Relaxed surfaces of TlCu3S2 (C2/m)

Miller indices refer to the conventional cell with roughly a = 14.5 Å, b = 3.8 Å, c = 8.2 Å, beta = 111.7°. A slab's termination, or an adsorbate's site, needn't be the most stable one. Unless it was free, the lattice is the bulk crystal's, which may come from another functional.

A (001) slab (6 Cu, 4 S and 2 Tl atoms), relaxed in r2SCAN+rVV10:
12
Lattice="3.7765 0 0 -1.8882 7.1697 0 0 0 21.4405" pbc="T T F"
Tl 0 4.792 7.533
S 1.888 2.64 8.581
S 1.889 6.494 9.405
Cu 1.889 0.663 9.658
Cu 0 2.605 9.95
Cu 1.888 4.385 10.126
Cu 0 5.761 11.315
Cu 0 0.372 11.491
Cu 1.888 2.314 11.782
S -0.001 3.653 12.036
S 1.888 0.337 12.859
Tl 1.888 5.355 13.908

A (001) slab with CO added as an adsorbate (1 C, 12 Cu, 1 O, 8 S and 4 Tl atoms), relaxed in r2SCAN+rVV10 with the first 12 atoms held:
26
Lattice="1.8882 7.1697 0 -7.5529 0 0 0 0 21.4405" pbc="T T F"
Tl -3.776 4.792 6.283
Tl 0 4.792 6.283
S -5.665 2.64 7.331
S -1.888 2.64 7.331
S -5.664 6.494 8.155
S -1.887 6.494 8.155
Cu -5.664 0.663 8.408
Cu -1.888 0.663 8.408
Cu -3.777 2.605 8.7
Cu 0 2.605 8.7
Cu -5.665 4.385 8.876
Cu -1.888 4.385 8.876
Cu -3.778 5.757 10.062
Cu 0.004 5.765 10.056
Cu -3.775 0.371 10.236
Cu 0.001 0.376 10.25
Cu -5.667 2.314 10.539
Cu -1.883 2.32 10.537
S -3.778 3.651 10.789
S 0.006 3.659 10.782
S -5.655 0.33 11.605
S -1.894 0.335 11.606
Tl -1.882 5.311 12.658
Tl -5.669 5.377 12.707
O 0.035 2.442 14.096
C 0.011 1.315 14.173

A (001) slab with CO added as an adsorbate (1 C, 12 Cu, 1 O, 8 S and 4 Tl atoms), relaxed in r2SCAN+rVV10 with the first 12 atoms held:
26
Lattice="1.8882 7.1697 0 -7.5529 0 0 0 0 21.4405" pbc="T T F"
Tl -3.776 4.792 6.283
Tl 0 4.792 6.283
S -5.665 2.64 7.331
S -1.888 2.64 7.331
S -5.664 6.494 8.155
S -1.887 6.494 8.155
Cu -5.664 0.663 8.408
Cu -1.888 0.663 8.408
Cu -3.777 2.605 8.7
Cu 0 2.605 8.7
Cu -5.665 4.385 8.876
Cu -1.888 4.385 8.876
Cu -3.748 5.776 9.964
Cu -0.034 0.284 10.214
Cu -3.696 0.367 10.222
Cu -5.706 2.313 10.522
Cu -1.984 2.366 10.479
S -0.032 3.808 10.688
S -3.842 3.695 10.803
S -5.62 0.333 11.59
S -1.83 0.425 11.64
Cu -0.146 2.026 12.202
Tl -5.731 5.324 12.597
Tl -1.856 5.336 12.596
C 0.263 2.127 13.958
O 0.534 2.112 15.064

A (001) slab (12 Cu, 8 S and 4 Tl atoms), relaxed in r2SCAN+rVV10 with the first 12 atoms held:
24
Lattice="1.8882 7.1697 0 -7.5529 0 0 0 0 21.4405" pbc="T T F"
Tl -3.776 4.792 6.283
Tl 0 4.792 6.283
S -5.665 2.64 7.331
S -1.888 2.64 7.331
S -5.664 6.494 8.155
S -1.887 6.494 8.155
Cu -5.664 0.663 8.408
Cu -1.888 0.663 8.408
Cu -3.777 2.605 8.7
Cu 0 2.605 8.7
Cu -5.665 4.385 8.876
Cu -1.888 4.385 8.876
Cu -3.777 5.76 10.07
Cu 0.003 5.762 10.071
Cu -3.775 0.371 10.242
Cu 0.002 0.374 10.244
Cu -5.66 2.313 10.536
Cu -1.883 2.315 10.53
S -3.772 3.651 10.787
S 0.007 3.653 10.785
S -5.662 0.334 11.61
S -1.886 0.338 11.61
Tl -1.884 5.342 12.657
Tl -5.662 5.361 12.665
